Relaxed structures from a DFT study of these cases:
- the reaction Al(NH3)2* + 3 F* → Al vacancy + AlF3(NH3)2(g) at a top Al atom (originally bonded to 3 O and 3 F) on fluorinated α-Al2O3(0001), with 15.3 F per nm²
- the reaction Al* + 3 F* → Al vacancy + AlF3(g) at a top Al atom (originally bonded to 3 O and 3 F) on fluorinated α-Al2O3(0001), with 15.3 F per nm²
- the reaction Al* + 3 F* + 2 NH3(g) → Al vacancy + AlF3(NH3)2(g) at a top Al atom (originally bonded to 3 O and 3 F) on fluorinated α-Al2O3(0001), with 15.3 F per nm²
- a top Al atom (originally bonded to 3 O and 3 F) carrying 2 NH3 on fluorinated α-Al2O3(0001), with 15.3 F per nm²

They can include metastable forms and reference structures, such as a clean host or a free molecule. Learned potentials proposed many of the starting structures, and made any amorphous part.

A slab (Al42F42H6N2O42), relaxed in r2SCAN+rVV10 with the first 28 atoms held:
134
Lattice="12.5758 0 0 -6.2879 10.891 0 0 0 25" pbc="T T F"
F 10.91 0.639 6
F 1.387 1.123 6.001
F 3.873 1.349 6.001
F 6.419 2.195 6.001
F 9.472 2.679 6
F -0.618 2.905 6
F 1.928 3.751 6
F 4.981 4.235 6
F 7.466 4.461 6
F -2.563 5.307 6
F 0.489 5.791 6
F 2.975 6.017 6
F 5.521 6.863 6
F -4.002 7.347 6
F -1.516 7.573 6
F 1.03 8.419 6.001
F 4.082 8.903 6
F 6.568 9.129 6
F -3.462 9.975 6
F -0.409 10.459 6
F 2.077 10.684 6
Al 5.391 1.038 6.824
Al 0.899 2.593 6.824
Al 8.984 4.149 6.824
Al 4.492 5.705 6.824
Al 0.001 7.261 6.824
Al -4.491 8.817 6.824
Al 3.594 10.373 6.824
Al 6.288 3.631 7.148
Al 1.799 5.186 7.147
Al -2.697 6.741 7.146
Al 0.9 9.855 7.148
Al 2.671 0.511 7.162
Al 10.798 2.057 7.162
Al 5.398 8.323 7.164
O 9.574 0.931 8.039
O 2.308 2.136 8.038
O 6.987 7.82 8.031
O 4.279 0.079 8.076
O 6.768 0.554 8.071
O -0.204 1.64 8.082
O 5.118 2.481 8.073
O 7.866 3.191 8.071
O 10.368 3.665 8.074
O 0.629 4.051 8.065
O 3.384 4.753 8.07
O 5.878 5.215 8.071
O 8.711 5.583 8.069
O -1.107 6.301 8.071
O 1.39 6.783 8.074
O 4.219 7.147 8.075
O -3.093 8.321 8.064
O -0.276 8.704 8.074
O 2.468 9.411 8.068
O 4.968 9.899 8.081
O -4.764 10.248 8.078
Al 8.08 1.554 8.858
Al 3.593 3.117 8.861
Al -0.893 4.663 8.866
Al 7.188 6.22 8.865
Al 2.703 7.789 8.87
Al -1.805 9.332 8.868
Al -6.287 10.888 9.122
Al 5.379 1.037 9.424
Al 0.908 2.58 9.398
Al 8.984 4.148 9.42
Al 4.498 5.709 9.422
Al 0.004 7.263 9.426
Al -4.508 8.808 9.395
Al 3.606 10.389 9.406
O 8.348 0.111 10.247
O 11.116 0.511 10.205
O 1.163 1.016 10.192
O -0.605 3.237 10.24
O 2.208 3.606 10.246
O -2.286 5.149 10.248
O 5.802 6.698 10.249
O 8.309 7.169 10.238
O 6.58 9.365 10.166
O -3.187 9.796 10.24
O 3.862 1.662 10.259
O 6.686 2.038 10.254
O 9.191 2.518 10.25
O 4.706 4.073 10.252
O 7.465 4.77 10.253
O 0.218 5.637 10.26
O 2.982 6.337 10.256
O -1.512 7.891 10.259
O 1.307 8.262 10.266
O 3.804 8.753 10.252
O -0.69 10.305 10.263
Al 2.597 0.489 11.065
Al 10.826 2.028 11.057
Al 5.448 8.37 11.082
Al 6.285 3.631 11.161
Al 1.801 5.19 11.155
Al -2.697 6.741 11.153
Al 0.897 9.855 11.156
Al 8.088 1.56 11.444
Al 3.585 3.096 11.447
Al -0.906 4.659 11.458
Al 7.182 6.231 11.457
Al 2.726 7.784 11.462
Al -1.811 9.348 11.462
F 7.092 0.405 12.341
F 9.609 1.236 12.338
F 2.537 1.943 12.344
F 5.087 2.802 12.331
F 7.593 3.004 12.331
F -1.922 3.48 12.292
F 0.606 4.362 12.336
F 3.095 4.546 12.334
F 6.171 5.068 12.328
F 8.691 5.922 12.327
F -1.398 6.113 12.33
F 1.709 6.626 12.335
F 4.243 7.524 12.319
F 6.712 7.699 12.324
F -2.816 8.182 12.332
F -0.299 9.059 12.339
F 2.217 9.242 12.344
F -2.374 10.792 12.321
F -0.452 1.576 12.418
F 5.305 9.727 12.399
F -4.824 10.49 12.366
Al -0.027 0.084 13.11
H 10.236 0.357 13.845
H 1.798 1.447 13.972
N 11.01 0.037 14.44
N 1.222 0.797 14.522
H 4.479 9.98 14.713
H 1.874 0.095 14.862
H 10.996 0.617 15.272
H 0.865 1.307 15.322

A slab (Al42F42H6N2O42), relaxed in r2SCAN+rVV10 with the first 28 atoms held:
134
Lattice="12.5758 0 0 -6.2879 10.891 0 0 0 25" pbc="T T F"
F 10.91 0.639 6
F 1.387 1.123 6.001
F 3.873 1.349 6.001
F 6.419 2.195 6.001
F 9.472 2.679 6
F -0.618 2.905 6
F 1.928 3.751 6
F 4.981 4.235 6
F 7.466 4.461 6
F -2.563 5.307 6
F 0.489 5.791 6
F 2.975 6.017 6
F 5.521 6.863 6
F -4.002 7.347 6
F -1.516 7.573 6
F 1.03 8.419 6.001
F 4.082 8.903 6
F 6.568 9.129 6
F -3.462 9.975 6
F -0.409 10.459 6
F 2.077 10.684 6
Al 5.391 1.038 6.824
Al 0.899 2.593 6.824
Al 8.984 4.149 6.824
Al 4.492 5.705 6.824
Al 0.001 7.261 6.824
Al -4.491 8.817 6.824
Al 3.594 10.373 6.824
Al 6.29 3.631 7.147
Al 1.798 5.185 7.147
Al -2.695 6.741 7.147
Al 0.899 9.857 7.146
Al 2.671 0.513 7.162
Al 10.798 2.056 7.164
Al 5.397 8.323 7.162
O 9.569 0.931 8.031
O 2.309 2.136 8.039
O 6.985 7.826 8.038
O 4.279 0.081 8.074
O 6.769 0.557 8.069
O -0.199 1.64 8.081
O 5.12 2.484 8.071
O 7.866 3.194 8.072
O 10.369 3.665 8.075
O 0.63 4.05 8.069
O 3.384 4.753 8.071
O 5.878 5.219 8.072
O 8.713 5.585 8.07
O -1.108 6.296 8.075
O 1.389 6.779 8.074
O 4.217 7.147 8.076
O -3.093 8.321 8.065
O -0.277 8.701 8.071
O 2.466 9.41 8.064
O 4.97 9.893 8.078
O -4.765 10.248 8.082
Al 8.083 1.557 8.865
Al 3.595 3.118 8.858
Al -0.893 4.656 8.87
Al 7.191 6.221 8.861
Al 2.697 7.79 8.869
Al -1.803 9.335 8.864
Al -0.002 0.002 9.121
Al 5.391 1.039 9.42
Al 0.907 2.576 9.406
Al 8.984 4.143 9.424
Al 4.497 5.714 9.423
Al 0 7.256 9.427
Al -4.507 8.816 9.398
Al 3.596 10.392 9.395
O 8.344 0.112 10.238
O 11.111 0.509 10.169
O 1.175 1.012 10.201
O 3.876 1.675 10.249
O 2.212 3.606 10.248
O 8.308 7.178 10.246
O 3.791 8.754 10.242
O 6.586 9.379 10.193
O -3.178 9.798 10.237
O -0.683 10.298 10.247
O 6.689 2.043 10.253
O 9.191 2.518 10.25
O -0.607 3.22 10.254
O 4.711 4.083 10.254
O 7.464 4.782 10.253
O -2.291 5.141 10.26
O 0.213 5.629 10.266
O 2.981 6.337 10.262
O 5.797 6.714 10.253
O -1.514 7.884 10.263
O 1.303 8.256 10.258
Al 2.636 0.506 11.05
Al 10.818 1.986 11.087
Al 5.415 8.394 11.065
Al 6.292 3.635 11.16
Al 1.799 5.187 11.157
Al -2.695 6.738 11.157
Al 0.901 9.858 11.152
Al 3.596 3.108 11.445
Al 7.174 6.244 11.447
Al 8.096 1.558 11.458
Al -0.909 4.639 11.463
Al 2.713 7.785 11.463
Al -1.796 9.348 11.456
F 7.073 0.406 12.326
F 9.602 1.231 12.324
F 2.556 1.951 12.339
F 5.095 2.816 12.331
F 7.593 3.015 12.328
F -1.884 3.449 12.324
F 0.609 4.352 12.344
F 3.093 4.548 12.342
F 6.171 5.086 12.33
F 8.674 5.949 12.341
F -1.407 6.098 12.338
F 1.706 6.621 12.339
F 4.244 7.544 12.321
F 6.694 7.727 12.333
F -2.812 8.192 12.34
F -0.293 9.047 12.331
F 2.205 9.239 12.331
F -2.308 10.818 12.291
F -0.507 1.416 12.402
F 5.199 9.814 12.384
F -4.686 10.495 12.393
Al -6.191 10.845 13.101
H 1.526 1.774 13.876
H 6.036 8.58 14.155
N 0.813 1.303 14.449
H -5.045 9.082 14.506
N 6.558 9.385 14.502
H 0.127 2.022 14.662
H 1.263 1.028 15.315
H 6.279 9.548 15.463

A slab (Al42F42H6N2O42), relaxed in r2SCAN+rVV10 with the first 28 atoms held:
134
Lattice="12.5758 0 0 -6.2879 10.891 0 0 0 25" pbc="T T F"
F 10.91 0.639 6
F 1.387 1.123 6.001
F 3.873 1.349 6.001
F 6.419 2.195 6.001
F 9.472 2.679 6
F -0.618 2.905 6
F 1.928 3.751 6
F 4.981 4.235 6
F 7.466 4.461 6
F -2.563 5.307 6
F 0.489 5.791 6
F 2.975 6.017 6
F 5.521 6.863 6
F -4.002 7.347 6
F -1.516 7.573 6
F 1.03 8.419 6.001
F 4.082 8.903 6
F 6.568 9.129 6
F -3.462 9.975 6
F -0.409 10.459 6
F 2.077 10.684 6
Al 5.391 1.038 6.824
Al 0.899 2.593 6.824
Al 8.984 4.149 6.824
Al 4.492 5.705 6.824
Al 0.001 7.261 6.824
Al -4.491 8.817 6.824
Al 3.594 10.373 6.824
Al 6.292 3.626 7.148
Al 1.798 5.187 7.145
Al -2.695 6.74 7.147
Al 0.9 9.86 7.148
Al 2.669 0.512 7.164
Al 10.796 2.057 7.164
Al 5.398 8.324 7.16
O 9.573 0.932 8.039
O 2.31 2.143 8.029
O 6.983 7.82 8.042
O 4.275 0.081 8.077
O 6.768 0.558 8.072
O -0.207 1.646 8.078
O 5.116 2.481 8.076
O 7.87 3.19 8.075
O 10.371 3.666 8.075
O 0.629 4.055 8.069
O 3.383 4.753 8.075
O 5.879 5.209 8.068
O 8.716 5.582 8.068
O -1.105 6.3 8.074
O 1.394 6.781 8.077
O 4.219 7.144 8.072
O -3.094 8.321 8.064
O -0.276 8.703 8.073
O 2.467 9.413 8.061
O 4.973 9.899 8.076
O -4.768 10.243 8.082
Al 8.083 1.556 8.88
Al 3.591 3.11 8.861
Al -0.896 4.661 8.867
Al 7.199 6.206 8.861
Al 2.703 7.798 8.864
Al -1.805 9.334 8.863
Al -0.006 0.011 9.126
Al 5.384 1.044 9.428
Al 0.9 2.594 9.396
Al 8.993 4.128 9.434
Al 4.492 5.688 9.407
Al 0.007 7.268 9.428
Al -4.514 8.811 9.398
Al 3.604 10.407 9.398
O 8.35 0.116 10.241
O 11.123 0.491 10.207
O 1.174 1.027 10.151
O 5.802 6.669 10.226
O 8.306 7.172 10.24
O 3.81 8.76 10.218
O 6.572 9.381 10.195
O -3.192 9.792 10.243
O 3.853 1.663 10.268
O 6.692 2.042 10.257
O 9.213 2.515 10.266
O -0.6 3.233 10.262
O 2.208 3.618 10.251
O 4.706 4.068 10.255
O 7.473 4.773 10.258
O -2.285 5.149 10.255
O 0.226 5.644 10.269
O 3.011 6.354 10.277
O -1.513 7.892 10.259
O 1.312 8.266 10.261
O -0.694 10.305 10.254
Al 2.573 0.477 11.045
Al 5.449 8.298 10.97
Al 1.819 5.216 11.146
Al 10.885 1.961 11.158
Al 6.294 3.626 11.166
Al -2.695 6.747 11.156
Al 0.896 9.876 11.156
Al 3.581 3.097 11.446
Al 8.132 1.566 11.471
Al -0.914 4.655 11.451
Al 7.188 6.237 11.467
Al 2.733 7.831 11.469
Al -1.805 9.353 11.455
F 7.079 0.425 12.324
F 9.641 1.236 12.339
F 5.076 2.803 12.34
F 7.592 3.015 12.335
F 3.088 4.54 12.348
F 6.162 5.081 12.323
F 8.689 5.945 12.339
F -1.397 6.115 12.33
F 1.758 6.643 12.348
F 4.296 7.748 12.321
F 6.684 7.75 12.263
F -2.811 8.196 12.335
F -0.301 9.066 12.334
F 2.199 9.274 12.322
F -2.347 10.814 12.307
F -0.36 1.505 12.403
F 2.492 1.969 12.367
F -1.855 3.472 12.351
F 0.615 4.402 12.351
F -4.814 10.633 12.366
Al 0.762 0.806 13.587
H 0.818 3.337 13.826
H 3.296 0.618 14.271
N 0.632 2.582 14.49
H -3.842 10.168 14.591
F 6.037 10.787 14.55
N 2.418 0.291 14.668
H -0.346 2.682 14.754
H 1.186 2.76 15.32
H 2.407 0.504 15.659
